Relaxed point defects in SnO5Ba3 (Amm2)

Each is one defect in a periodic cell, named by the atoms that it adds and removes. Nearby atoms may have rearranged, and its site needn't be the most stable one. Unless it was free, the lattice is the bulk crystal's, which may come from another functional.

Sn in place of one O atom (Ba24O39Sn9, charge -2), loosely relaxed in r2SCAN:
72
Lattice="0 11.6435 0 0 0 -11.6594 -9.3794 5.8217 -5.8297" pbc="T T T"
O -9.362 13.096 -16.016
Ba -7.71 5.823 -14.561
Ba -7.423 11.634 -14.575
O -7.384 8.767 -14.546
O -7.375 14.504 -14.547
Ba -4.689 8.932 -14.387
Ba -4.695 14.242 -14.377
O -9.373 13.105 -13.103
Ba -2.01 2.978 -11.7
Ba -7.448 8.695 -11.688
Ba -1.933 8.693 -11.69
O -7.282 11.616 -11.699
O -2.103 11.627 -11.705
Sn -0.043 11.648 -11.67
Sn -9.343 11.65 -11.671
Ba -7.372 14.623 -11.699
O -7.384 5.837 -11.616
O -1.996 5.849 -11.632
O -4.69 8.751 -11.627
Ba -4.692 11.599 -11.57
O -4.691 14.259 -11.591
Ba -4.689 5.987 -11.444
O -0.117 1.481 -10.216
O -0.01 4.378 -10.181
O -9.294 10.179 -10.203
O -0.109 10.178 -10.203
O -9.265 13.125 -10.217
O -4.689 11.499 -8.879
O -2.108 2.953 -8.754
O -4.69 5.62 -8.812
O -7.283 8.681 -8.763
O -2.103 8.676 -8.753
Ba -4.693 8.804 -8.776
Ba -4.692 14.527 -8.78
O -7.276 14.606 -8.766
Sn -0.061 2.926 -8.728
Ba -7.424 5.811 -8.746
Ba -1.959 5.81 -8.745
Sn -9.344 8.713 -8.73
Sn -0.044 8.713 -8.73
Ba -7.353 11.653 -8.725
Ba -2.026 11.656 -8.721
Sn -9.32 14.573 -8.73
O -0.022 4.371 -7.278
O -9.373 7.283 -7.272
O -9.262 10.163 -7.252
O -0.12 10.163 -7.251
O -9.363 16.016 -7.281
O -0.128 1.492 -7.241
O -9.233 13.137 -7.242
Ba -4.695 6 -6.121
O -4.692 8.789 -6.121
O -4.692 14.23 -6.15
O -7.375 5.837 -5.872
O -2.012 5.851 -5.888
Ba -7.372 8.682 -5.75
Ba -2.014 8.681 -5.752
O -7.275 11.614 -5.767
Ba -4.693 11.593 -5.839
O -2.109 11.624 -5.775
Sn -0.063 11.649 -5.806
Sn -9.319 11.65 -5.804
Ba -2.112 2.998 -5.733
Ba -7.273 14.64 -5.734
O -0.022 1.454 -4.358
O -0.012 10.2 -4.352
Sn -4.693 5.68 -3.06
O -4.69 11.569 -3.11
O -2.012 2.846 -2.876
Ba -1.671 5.835 -2.893
O -1.997 8.754 -2.878
Ba -1.96 11.636 -2.916

Sn in place of one O atom (Ba24O39Sn9, charge +3, atomic moments summing to 0.8 μB), loosely relaxed in r2SCAN:
72
Lattice="0 11.6435 0 0 0 -11.6594 -9.3794 5.8217 -5.8297" pbc="T T T"
O -9.321 13.109 -16.045
Ba -7.58 5.84 -14.624
O -7.325 8.717 -14.591
Ba -4.717 8.914 -14.569
O -4.728 11.42 -14.551
Ba -7.461 11.634 -14.563
O -6.429 14.953 -14.216
Sn -5.085 4.373 -13.092
O -9.356 7.252 -13.114
O -6.518 5.475 -12.038
O -4.717 2.955 -11.662
Ba -1.981 2.963 -11.719
Ba -7.407 8.786 -11.712
Ba -1.93 8.82 -11.714
O -4.691 8.978 -11.724
O -7.342 11.631 -11.666
Ba -4.727 11.664 -11.689
O -2.095 11.681 -11.699
O -2.072 5.858 -11.644
Ba -7.539 14.51 -11.645
Ba -4.446 6.535 -10.979
O -9.196 7.226 -10.277
O -0.047 1.482 -10.236
O -0.004 4.378 -10.21
O -0.032 10.23 -10.234
O -9.371 16.041 -10.242
Ba -2.032 11.706 -8.85
Sn -0.013 2.915 -8.775
Sn -9.357 8.711 -8.788
O -7.299 8.728 -8.779
O -2.195 8.699 -8.811
Sn -0.162 8.741 -8.757
Ba -7.45 11.658 -8.777
O -7.34 14.554 -8.762
Ba -4.72 14.569 -8.773
O -2.081 2.898 -8.749
Ba -7.427 5.787 -8.738
Ba -1.914 5.784 -8.706
O -4.716 11.621 -8.739
Ba -4.75 8.947 -8.601
O -4.698 5.808 -8.529
O -0.006 4.364 -7.306
O -9.374 7.27 -7.339
O -0.059 7.258 -7.275
O -0.084 10.255 -7.258
O -4.719 2.97 -6.084
Ba -4.777 11.487 -6.074
Ba -4.724 5.804 -6.023
Ba -1.957 2.984 -5.941
O -4.717 8.769 -5.886
Ba -7.438 14.583 -5.888
O -7.325 5.836 -5.849
O -2.115 5.8 -5.796
Sn -0.031 5.809 -5.82
Ba -7.45 8.73 -5.842
Ba -2.034 8.661 -5.794
O -7.312 11.658 -5.844
Sn -0.269 11.662 -5.833
O -2.265 11.773 -5.723
O -0.018 4.347 -4.39
O -0.058 7.257 -4.36
Ba -4.436 13.86 -3.639
O -2.039 2.842 -3.004
Ba -1.918 5.771 -2.873
O -2.095 8.738 -2.944
Sn -0.023 8.724 -2.933
Ba -1.935 11.58 -2.859
O -0.029 4.372 -1.493
O -0.026 7.279 -1.476
O -0.004 10.195 -1.486
Sn -0.018 0.035 -0.037
Sn 0 5.832 -0.009

Sn in place of one O atom (Ba24O39Sn9, charge +1, atomic moments summing to 0.6 μB), loosely relaxed in r2SCAN:
72
Lattice="0 11.6435 0 0 0 -11.6594 -9.3794 5.8217 -5.8297" pbc="T T T"
Ba -7.712 5.848 -14.615
O -7.368 8.7 -14.607
Ba -7.451 11.587 -14.573
O -7.34 14.507 -14.618
O -4.692 11.391 -14.358
Sn -4.694 5.372 -14.125
O -9.35 13.1 -13.123
O -4.693 3.846 -12.608
Ba -2.067 3.044 -11.808
Ba -7.316 14.687 -11.807
Ba -7.419 8.679 -11.715
Ba -1.964 8.679 -11.713
Sn -9.312 11.655 -11.676
O -7.251 11.651 -11.707
O -2.133 11.655 -11.706
Sn -0.073 11.655 -11.675
O -7.338 5.847 -11.612
O -2.044 5.852 -11.621
Ba -4.691 11.367 -11.647
O -4.692 8.833 -11.375
Ba -4.693 6.115 -11.112
O -0.123 1.477 -10.233
O -0.033 4.361 -10.215
O -0.002 7.279 -10.215
O -9.277 10.174 -10.225
O -0.111 10.175 -10.224
O -9.26 13.121 -10.234
O -9.354 16.004 -10.213
O -2.132 2.947 -8.762
Sn -0.072 2.918 -8.766
Sn -9.356 8.71 -8.76
Sn -0.028 8.71 -8.759
Ba -7.372 11.647 -8.761
Ba -2.012 11.647 -8.76
Sn -9.312 14.561 -8.765
O -7.25 14.59 -8.766
Ba -7.452 5.809 -8.698
Ba -1.93 5.809 -8.698
O -7.288 8.685 -8.722
O -2.095 8.685 -8.721
Ba -4.692 8.842 -8.634
O -4.692 11.542 -8.645
O -4.691 5.601 -8.507
Ba -4.692 14.526 -8.474
O -0.105 1.466 -7.285
O -0.002 4.37 -7.301
O -9.365 10.179 -7.291
O -0.018 10.18 -7.288
O -9.273 13.109 -7.286
Ba -4.691 11.519 -5.952
Ba -4.692 5.921 -5.937
O -4.692 14.27 -5.942
Ba -1.963 2.954 -5.789
O -7.369 5.838 -5.804
O -2.015 5.842 -5.807
Ba -7.47 8.704 -5.814
O -4.691 8.66 -5.763
Ba -1.914 8.704 -5.813
Sn -9.356 11.648 -5.819
O -7.288 11.608 -5.793
O -2.096 11.61 -5.794
Sn -0.027 11.647 -5.817
Ba -7.42 14.595 -5.788
O -0.002 1.46 -4.388
Ba -4.69 13.991 -3.229
O -2.045 2.855 -2.954
Ba -1.672 5.851 -2.953
Ba -4.692 8.826 -3.032
O -2.015 8.697 -2.943
Ba -1.932 11.587 -2.913
O -0.03 1.456 -1.464
O -0.002 10.192 -1.471

Sn in place of one O atom (Ba24O39Sn9, charge +5, atomic moments summing to 0.7 μB), loosely relaxed in r2SCAN:
72
Lattice="0 11.6435 0 0 0 -11.6594 -9.3794 5.8217 -5.8297" pbc="T T T"
O -9.249 13.18 -15.981
O -9.323 16 -15.979
Ba -7.547 5.912 -14.669
O -7.335 8.724 -14.585
Ba -7.438 11.606 -14.576
O -4.705 11.423 -14.543
O -6.453 14.982 -14.273
O -9.339 13.166 -13.163
O -9.329 7.216 -13.117
O -9.368 16.02 -13.135
Sn -5.183 4.264 -13.027
O -6.464 5.501 -12.107
Ba -1.951 2.947 -11.704
Ba -7.413 8.794 -11.693
Ba -1.949 8.828 -11.727
O -4.702 8.971 -11.697
Ba -4.718 11.621 -11.662
O -2.061 11.624 -11.653
O -7.356 11.662 -11.673
O -4.697 14.556 -11.672
O -2.062 5.885 -11.628
Ba -7.555 14.455 -11.569
Ba -4.416 6.548 -10.955
O -9.246 7.218 -10.292
O -9.34 16.046 -10.278
O -0.045 1.477 -10.234
O -0.019 4.398 -10.207
Ba -2.067 11.742 -8.851
Sn -0.007 2.922 -8.776
Sn -9.376 8.716 -8.788
O -7.327 8.725 -8.782
O -2.262 8.711 -8.795
O -4.737 11.631 -8.75
Ba -7.466 11.663 -8.777
O -7.356 14.558 -8.777
O -2.061 2.902 -8.734
Ba -7.438 5.815 -8.717
Ba -1.925 5.773 -8.692
Sn -0.281 8.757 -8.749
Ba -4.718 14.545 -8.737
Ba -4.791 8.959 -8.611
O -4.71 5.796 -8.537
O -0.001 4.375 -7.307
O -4.699 2.927 -6.083
Ba -4.72 5.845 -6.05
Ba -4.788 11.494 -6.096
Ba -1.945 2.97 -5.941
O -2.084 5.841 -5.865
Sn -0.281 11.639 -5.863
Ba -7.415 14.576 -5.909
O -7.334 5.823 -5.833
Sn -0.026 5.821 -5.837
Ba -7.46 8.736 -5.843
O -4.737 8.73 -5.85
Ba -2.078 8.665 -5.767
Sn -9.371 11.676 -5.824
O -7.324 11.677 -5.827
O -2.264 11.688 -5.809
O -0.04 4.362 -4.392
O -0.078 7.262 -4.368
Ba -4.409 13.821 -3.667
O -2.069 2.877 -2.986
Ba -1.896 5.786 -2.887
Sn -0.026 8.728 -2.924
O -2.083 8.76 -2.941
Ba -4.72 8.93 -2.941
Ba -1.921 11.579 -2.872
O -0.022 1.45 -1.499
O -0.042 4.385 -1.487
O -0.039 7.286 -1.463
O -0.002 10.196 -1.475
Sn -0.007 0.02 -0.021

Sn in place of one O atom (Ba24O39Sn9, charge -1, atomic moments summing to 0.6 μB), loosely relaxed in r2SCAN:
72
Lattice="0 11.6435 0 0 0 -11.6594 -9.3794 5.8217 -5.8297" pbc="T T T"
O -9.358 13.099 -16.016
Ba -7.671 5.834 -14.551
Ba -7.435 11.628 -14.575
O -7.359 8.75 -14.541
O -7.341 14.504 -14.539
Ba -4.689 8.964 -14.376
Ba -4.694 14.157 -14.335
Ba -2.007 2.954 -11.676
Ba -7.458 8.714 -11.667
Ba -1.925 8.716 -11.665
Sn -9.365 11.649 -11.664
O -7.297 11.62 -11.687
O -2.087 11.623 -11.687
Sn -0.02 11.648 -11.664
Ba -7.377 14.598 -11.677
O -7.36 5.844 -11.631
O -2.023 5.85 -11.634
O -4.691 8.739 -11.64
O -4.692 14.244 -11.609
Ba -4.692 11.599 -11.535
Ba -4.689 5.998 -11.42
O -0.079 1.47 -10.203
O -0.004 4.379 -10.18
O -9.331 10.193 -10.188
O -0.057 10.192 -10.189
O -9.305 13.115 -10.204
O -4.69 11.511 -8.869
O -2.095 2.944 -8.758
O -4.691 5.622 -8.826
Ba -7.436 5.812 -8.75
O -7.298 8.694 -8.759
O -2.086 8.695 -8.756
Ba -4.692 8.845 -8.782
Ba -4.692 14.523 -8.782
O -7.289 14.588 -8.763
Sn -0.046 2.924 -8.727
Ba -1.948 5.812 -8.748
Sn -9.365 8.719 -8.73
Sn -0.02 8.719 -8.73
Ba -7.37 11.655 -8.722
Ba -2.012 11.656 -8.72
Sn -9.337 14.569 -8.728
O -0.101 1.481 -7.252
O -0.025 4.371 -7.277
O -0.001 7.285 -7.269
O -9.304 10.177 -7.262
O -0.079 10.177 -7.262
O -9.277 13.124 -7.253
O -9.358 16.016 -7.278
Ba -4.695 6.042 -6.217
O -4.692 14.212 -6.166
O -4.691 8.77 -6.136
O -7.341 5.847 -5.87
O -2.044 5.85 -5.871
Ba -2.117 2.976 -5.755
Ba -7.377 8.706 -5.776
Ba -2.008 8.706 -5.777
O -7.289 11.618 -5.785
Ba -4.692 11.596 -5.85
O -2.096 11.621 -5.785
Sn -9.337 11.651 -5.807
Sn -0.047 11.65 -5.806
Ba -7.267 14.617 -5.756
O -0.026 1.456 -4.357
O -0.006 10.2 -4.35
Sn -4.683 5.66 -3.069
O -4.691 11.549 -3.109
O -2.044 2.862 -2.876
Ba -1.71 5.838 -2.888
O -2.024 8.748 -2.877
Ba -1.949 11.63 -2.912
O -0.001 1.464 -1.439

Sn in place of one Ba atom (Ba23O40Sn9, charge +2), loosely relaxed in r2SCAN:
72
Lattice="0 11.6435 0 0 0 -11.6594 -9.3794 5.8217 -5.8297" pbc="T T T"
O -9.253 16.027 -16.056
O -9.265 7.203 -16.043
Ba -7.422 5.792 -14.559
Ba -7.431 11.619 -14.601
O -7.333 8.742 -14.523
O -7.354 14.478 -14.505
Ba -4.702 14.368 -14.388
O -4.701 8.743 -11.861
O -4.705 2.976 -11.669
O -7.327 5.787 -11.699
Ba -4.706 5.834 -11.669
O -2.077 5.788 -11.694
O -7.25 11.635 -11.662
O -2.167 11.637 -11.656
Ba -1.977 2.932 -11.64
Sn -0.011 5.801 -11.644
Ba -7.381 8.665 -11.644
Ba -2.023 8.662 -11.645
Sn -9.244 11.623 -11.644
Sn -0.178 11.623 -11.643
Ba -7.431 14.572 -11.639
Ba -4.707 11.512 -11.522
O -0.012 4.34 -10.181
O -9.364 7.257 -10.174
O -0.042 7.258 -10.174
O -4.694 5.871 -9.162
Ba -4.703 2.958 -8.892
O -2.069 2.852 -8.765
O -7.314 8.765 -8.782
O -2.093 8.771 -8.785
O -4.702 11.836 -8.764
O -7.334 14.497 -8.76
Sn -0.011 2.889 -8.731
Ba -7.331 5.786 -8.719
Ba -2.064 5.782 -8.724
Sn -9.368 8.705 -8.721
Sn -0.04 8.707 -8.723
Ba -7.385 11.622 -8.684
Ba -2.02 11.624 -8.681
Ba -4.704 8.524 -8.539
O -0.01 1.442 -7.278
O -9.365 10.156 -7.273
O -0.038 10.156 -7.273
O -0.134 4.37 -7.222
O -9.241 7.213 -7.227
O -0.167 7.215 -7.23
O -9.271 16.016 -7.219
O -2.843 5.848 -5.859
O -6.508 5.879 -5.892
O -4.694 9.138 -5.886
Ba -1.974 2.885 -5.806
Ba -7.329 8.7 -5.798
Ba -2.065 8.705 -5.796
Sn -0.01 11.623 -5.814
O -7.328 11.678 -5.805
Ba -4.705 11.653 -5.844
O -2.075 11.674 -5.803
Ba -7.428 14.531 -5.806
O -4.699 3.334 -5.647
Sn -4.688 5.333 -5.353
O -0.145 4.382 -4.393
O -0.131 7.207 -4.382
O -0.013 10.162 -4.351
O -4.697 5.592 -3.354
Ba -4.704 8.89 -2.963
O -4.703 11.639 -2.992
Ba -1.976 5.793 -2.898
O -2.07 8.748 -2.861
Sn -0.012 8.713 -2.899
Ba -1.976 11.62 -2.945
O -2.053 2.836 -2.844
O -0.012 7.265 -1.448

Sn in place of one Ba atom (Ba23O40Sn9, charge +1, atomic moments summing to 0.8 μB), loosely relaxed in r2SCAN:
72
Lattice="0 11.6435 0 0 0 -11.6594 -9.3794 5.8217 -5.8297" pbc="T T T"
Sn -9.347 17.435 -17.463
O -9.305 7.226 -16.009
O -9.315 15.988 -16.017
Ba -7.423 5.784 -14.562
O -7.319 8.732 -14.525
Ba -7.455 11.617 -14.548
O -7.337 14.48 -14.507
Ba -4.703 14.423 -14.444
O -4.697 8.793 -11.841
O -4.7 2.971 -11.695
O -7.32 5.784 -11.678
Ba -4.704 5.834 -11.659
O -2.081 5.786 -11.677
Ba -1.945 2.877 -11.641
Sn -0.01 5.797 -11.64
Ba -7.411 8.71 -11.64
Ba -1.985 8.71 -11.642
Ba -4.703 11.549 -11.571
O -7.358 11.624 -11.649
O -2.046 11.628 -11.649
Ba -7.454 14.52 -11.64
O -0.011 4.336 -10.178
O -9.369 7.246 -10.168
O -0.034 7.246 -10.169
O -4.697 5.89 -9.164
Ba -4.705 2.943 -8.888
O -2.084 2.856 -8.752
O -7.304 8.745 -8.764
O -2.102 8.745 -8.763
O -4.698 11.814 -8.813
O -7.32 14.498 -8.752
Sn -0.011 2.885 -8.723
Ba -7.351 5.782 -8.73
Ba -2.045 5.78 -8.731
Sn -9.37 8.699 -8.716
Sn -0.037 8.701 -8.717
Ba -7.412 11.618 -8.731
Ba -1.984 11.619 -8.731
Ba -4.704 8.586 -8.603
O -0.01 1.434 -7.27
O -9.368 10.15 -7.261
O -0.034 10.149 -7.261
O -0.098 4.339 -7.24
O -9.268 7.232 -7.247
O -0.137 7.231 -7.247
O -9.306 15.982 -7.241
O -4.698 9.137 -5.902
Ba -1.98 2.889 -5.8
O -7.081 5.74 -5.753
O -2.334 5.741 -5.755
Sn -0.055 5.791 -5.804
Ba -7.352 8.711 -5.796
Ba -2.046 8.712 -5.795
Ba -4.703 11.639 -5.847
Sn -0.011 11.619 -5.81
O -7.319 11.655 -5.8
O -2.082 11.655 -5.801
Ba -7.423 14.535 -5.799
O -4.701 3.467 -5.707
Sn -4.696 5.494 -5.499
O -0.091 4.345 -4.357
O -0.097 7.226 -4.351
O -0.011 10.158 -4.348
O -4.7 5.698 -3.477
Ba -4.703 8.867 -2.953
O -4.701 11.673 -2.98
Ba -1.979 5.785 -2.9
O -2.083 8.733 -2.866
Sn -0.011 8.707 -2.894
Ba -1.947 11.617 -2.889
O -2.07 2.838 -2.846
O -0.01 7.255 -1.442
